Relaxed structures: I-42m Zr3GeO8(001) on Fm-3m K2PtCl6(100)

2 cells of Zr3GeO8(001) on 1 of K2PtCl6(100), with [110] along [011]; the film is strained by −3.5% and −3.5% in the plane and +2.8% along its normal. The learned potential PET-MAD placed the film on the substrate, for up to three pairs of terminations. DFT then relaxed up to 6 Å on each side of the interface, with the rest of the substrate held and the rest of the film rigid, and the same atoms of each slab alone.

The strained slab of I-42m Zr3GeO8(001) alone (8 Ge, 64 O and 24 Zr atoms), relaxed in r2SCAN+rVV10:
96
Lattice="6.8319 0 0 0 6.8319 0 0 0 34.56" pbc="T T F"
O 5.367 2.281 6.89
O 1.473 3.165 6.888
O 4.883 5.697 6.891
O 1.944 6.581 6.888
Zr 5.012 0.586 7.873
Zr 1.594 1.444 7.871
Zr 5.241 4.002 7.872
Zr 1.826 4.86 7.871
O 6.803 0.658 8.79
O 3.386 1.37 8.788
O 3.45 4.073 8.79
O 0.034 4.788 8.787
O 1.468 2.69 9.713
O 5.37 2.756 9.714
O 1.954 6.103 9.714
O 4.884 6.172 9.713
Zr 3.419 2.722 10.574
Zr 0.004 6.138 10.574
Ge 0.003 2.721 10.666
Ge 3.42 6.137 10.666
O 3.408 0.8 11.564
O 6.827 1.227 11.564
O 0.011 4.216 11.564
O 3.43 4.643 11.564
O 2.049 2.723 12.312
O 4.788 2.719 12.315
O 1.373 6.138 12.315
O 5.465 6.136 12.313
Zr 1.717 1.013 13.299
Zr 5.133 1.013 13.3
Zr 1.717 4.429 13.3
Zr 5.133 4.429 13.299
O 3.425 0.654 14.285
O 0.007 1.372 14.283
O 0.01 4.07 14.285
O 3.423 4.788 14.283
O 1.959 2.712 15.026
O 4.89 2.732 15.026
O 1.474 6.147 15.026
O 5.375 6.128 15.026
Zr 0.009 2.72 15.987
Ge 3.425 2.72 15.987
Ge 0.009 6.136 15.987
Zr 3.425 6.136 15.987
O 3.432 1.256 16.949
O 0.016 4.672 16.949
O 6.827 0.768 16.95
O 3.411 4.184 16.95
O 1.354 2.718 17.691
O 5.49 2.722 17.691
O 2.074 6.138 17.691
O 4.77 6.134 17.691
Zr 1.717 1.013 18.676
Zr 5.133 1.013 18.674
Zr 1.717 4.429 18.674
Zr 5.133 4.429 18.676
O 0.01 0.654 19.66
O 3.423 1.372 19.659
O 3.425 4.07 19.66
O 0.007 4.788 19.659
O 1.474 2.732 20.402
O 5.375 2.712 20.401
O 1.959 6.128 20.401
O 4.89 6.147 20.402
Ge 0.009 2.72 21.362
Zr 3.425 2.72 21.363
Zr 0.009 6.136 21.363
Ge 3.425 6.136 21.362
O 3.411 0.768 22.326
O 0.016 1.256 22.324
O 6.827 4.184 22.326
O 3.432 4.672 22.324
O 2.076 2.724 23.085
O 4.769 2.716 23.084
O 1.353 6.132 23.084
O 5.492 6.14 23.085
Zr 1.717 1.012 24.052
Zr 5.131 1.012 24.06
Zr 1.715 4.428 24.06
Zr 5.133 4.428 24.052
O 3.422 0.639 25
O 0.009 1.378 25
O 0.006 4.055 25
O 3.425 4.794 25
O 1.955 2.718 25.916
O 4.894 2.717 25.916
O 1.478 6.133 25.916
O 5.371 6.134 25.916
Zr 0.009 2.716 26.701
Zr 3.425 6.132 26.701
Ge 3.424 2.717 26.919
Ge 0.009 6.133 26.919
O 0.009 0.899 27.683
O 3.425 1.119 27.682
O 3.425 4.315 27.683
O 0.009 4.535 27.682

The interface (24 Cl, 8 Ge, 8 K, 64 O, 4 Pt and 24 Zr atoms), relaxed in r2SCAN+rVV10:
132
Lattice="6.8319 0 0 0 6.8319 0 0 0 56" pbc="T T F"
Cl 3.388 3.41 7.01
K 3.358 6.827 7.471
Cl 1.765 1.764 9.423
Cl 5.075 1.769 9.374
Pt 3.417 3.411 9.363
Cl 1.751 5.043 9.413
Cl 5.064 5.064 9.376
Cl 3.441 3.414 11.688
K 0.003 3.412 11.794
K 3.419 6.827 11.872
Cl 6.825 6.83 11.918
Pt 0 0 14.251
Cl 1.645 1.645 14.251
Cl 5.187 1.645 14.251
Cl 1.645 5.187 14.251
Cl 5.187 5.187 14.251
Cl 0 0 16.578
K 3.416 0 16.666
K 0 3.416 16.666
Cl 3.416 3.416 16.755
Cl 1.771 1.771 19.082
Cl 5.061 1.771 19.082
Pt 3.416 3.416 19.082
Cl 1.771 5.061 19.082
Cl 5.061 5.061 19.082
Cl 3.394 3.41 21.407
K 0.031 3.417 21.487
Cl 0.141 0.026 21.645
K 3.438 0.006 21.55
Cl 5.188 1.642 23.829
Cl 5.19 5.174 23.779
Pt 6.828 6.823 23.948
Cl 1.655 5.186 24
Cl 1.653 1.626 24.052
K 6.757 3.438 25.875
Cl 6.573 6.774 26.297
O 4.444 1.548 28.194
O 1.082 1.811 28.219
O 1.063 4.848 28.202
O 4.465 5.091 28.189
Ge 4.461 6.736 28.879
Ge 1.064 3.334 29.075
Zr 1.03 6.748 29.084
Zr 4.449 3.321 29.216
O 2.981 6.711 29.865
O 5.928 6.74 29.886
O 6.4 3.314 30.031
O 2.52 3.337 30.08
O 1.033 5.428 30.841
O 1.049 1.226 30.871
O 4.453 1.958 30.884
O 4.464 4.681 30.903
Zr 2.733 1.695 31.836
Zr 6.183 1.687 31.81
Zr 2.744 5.102 31.802
Zr 6.169 5.102 31.824
O 2.405 3.405 32.81
O 6.522 3.387 32.795
O 3.107 6.802 32.774
O 5.815 6.814 32.779
O 1.055 1.452 33.564
O 4.45 1.922 33.569
O 4.474 4.873 33.576
O 1.033 5.343 33.558
Zr 1.042 3.397 34.512
Ge 4.458 3.396 34.511
Ge 1.042 6.812 34.511
Zr 4.458 6.813 34.512
O 2.994 3.404 35.474
O 5.923 3.382 35.475
O 2.507 6.798 35.475
O 6.41 6.82 35.474
O 4.457 1.325 36.215
O 1.044 2.046 36.216
O 1.041 4.741 36.215
O 4.46 5.462 36.216
Zr 2.751 1.688 37.2
Zr 6.167 1.689 37.199
Zr 2.751 5.104 37.199
Zr 6.167 5.104 37.2
O 3.11 3.395 38.183
O 5.809 3.397 38.185
O 2.393 6.813 38.185
O 6.526 6.811 38.183
O 4.47 1.445 38.926
O 1.035 1.931 38.926
O 1.054 4.861 38.926
O 4.451 5.347 38.926
Ge 1.042 3.396 39.887
Zr 4.458 3.397 39.887
Zr 1.042 6.813 39.887
Ge 4.458 6.812 39.887
O 6.41 3.404 40.849
O 2.994 6.82 40.849
O 2.507 3.382 40.85
O 5.923 6.798 40.85
O 1.041 1.325 41.59
O 4.46 2.046 41.591
O 4.457 4.741 41.59
O 1.044 5.462 41.591
Zr 2.751 1.689 42.574
Zr 6.167 1.688 42.575
Zr 2.751 5.104 42.575
Zr 6.167 5.104 42.574
O 2.393 3.397 43.56
O 6.526 3.395 43.558
O 3.11 6.811 43.558
O 5.809 6.813 43.56
O 1.046 1.456 44.313
O 4.458 1.919 44.312
O 4.462 4.872 44.313
O 1.042 5.335 44.312
Zr 1.041 3.396 45.268
Ge 4.457 3.395 45.256
Ge 1.041 6.811 45.256
Zr 4.457 6.812 45.268
O 2.98 3.396 46.196
O 5.935 3.391 46.197
O 2.519 6.807 46.197
O 6.396 6.812 46.196
O 4.456 1.357 47.007
O 1.043 2.012 47.008
O 1.04 4.773 47.007
O 4.459 5.428 47.008
Zr 2.749 1.682 47.957
Zr 6.166 1.684 47.952
Zr 2.75 5.1 47.952
Zr 6.165 5.098 47.957
O 2.877 3.393 48.968
O 6.042 3.39 48.971
O 2.626 6.806 48.971
O 6.293 6.809 48.968

The strained slab of I-42m Zr3GeO8(001) alone (8 Ge, 64 O and 24 Zr atoms), relaxed in r2SCAN+rVV10:
96
Lattice="6.8319 0 0 0 6.8319 0 0 0 34.56" pbc="T T F"
O 4.452 1.481 6.892
O 1.043 1.697 6.897
O 1.036 4.897 6.892
O 4.459 5.113 6.897
Ge 1.039 3.3 7.646
Ge 4.455 6.716 7.646
Zr 4.454 3.3 7.87
Zr 1.038 6.715 7.87
O 2.502 3.293 8.659
O 6.407 3.28 8.656
O 2.991 6.696 8.656
O 5.918 6.709 8.659
O 1.042 1.21 9.598
O 4.45 1.963 9.565
O 4.458 4.625 9.598
O 1.034 5.38 9.565
Zr 2.736 1.695 10.525
Zr 6.173 1.693 10.509
Zr 2.757 5.109 10.509
Zr 6.152 5.111 10.525
O 2.389 3.403 11.487
O 6.512 3.393 11.487
O 3.096 6.809 11.487
O 5.805 6.819 11.487
O 1.043 1.46 12.269
O 4.441 1.93 12.261
O 4.459 4.876 12.269
O 1.025 5.346 12.261
Zr 1.034 3.402 13.21
Ge 4.45 3.401 13.21
Ge 1.034 6.817 13.21
Zr 4.45 6.818 13.21
O 2.986 3.409 14.172
O 5.914 3.387 14.173
O 2.498 6.803 14.173
O 6.402 6.825 14.172
O 4.449 1.33 14.914
O 1.036 2.051 14.915
O 1.033 4.746 14.914
O 4.452 5.467 14.915
Zr 2.743 1.693 15.899
Zr 6.159 1.694 15.898
Zr 2.743 5.11 15.898
Zr 6.159 5.109 15.899
O 3.102 3.4 16.882
O 5.801 3.402 16.883
O 2.385 6.818 16.883
O 6.518 6.816 16.882
O 4.462 1.45 17.625
O 1.027 1.936 17.624
O 1.046 4.866 17.625
O 4.443 5.352 17.624
Ge 1.034 3.401 18.585
Zr 4.45 3.402 18.586
Zr 1.034 6.818 18.586
Ge 4.45 6.817 18.585
O 2.498 3.387 19.549
O 6.402 3.409 19.548
O 2.986 6.825 19.548
O 5.914 6.803 19.549
O 1.033 1.33 20.289
O 4.452 2.051 20.29
O 4.449 4.746 20.289
O 1.036 5.467 20.29
Zr 2.743 1.694 21.273
Zr 6.159 1.693 21.274
Zr 2.743 5.109 21.274
Zr 6.159 5.11 21.273
O 2.385 3.402 22.259
O 6.518 3.4 22.257
O 3.102 6.816 22.257
O 5.801 6.818 22.259
O 1.038 1.461 23.012
O 4.45 1.925 23.01
O 4.454 4.877 23.012
O 1.034 5.34 23.01
Zr 1.033 3.401 23.967
Ge 4.449 3.401 23.955
Ge 1.033 6.816 23.955
Zr 4.449 6.817 23.967
O 2.971 3.401 24.895
O 5.927 3.396 24.896
O 2.511 6.812 24.896
O 6.388 6.817 24.895
O 4.448 1.362 25.705
O 1.035 2.017 25.706
O 1.032 4.778 25.705
O 4.451 5.433 25.706
Zr 2.741 1.687 26.656
Zr 6.158 1.689 26.651
Zr 2.742 5.105 26.651
Zr 6.157 5.103 26.656
O 2.869 3.398 27.667
O 6.034 3.395 27.669
O 2.618 6.811 27.669
O 6.284 6.814 27.667
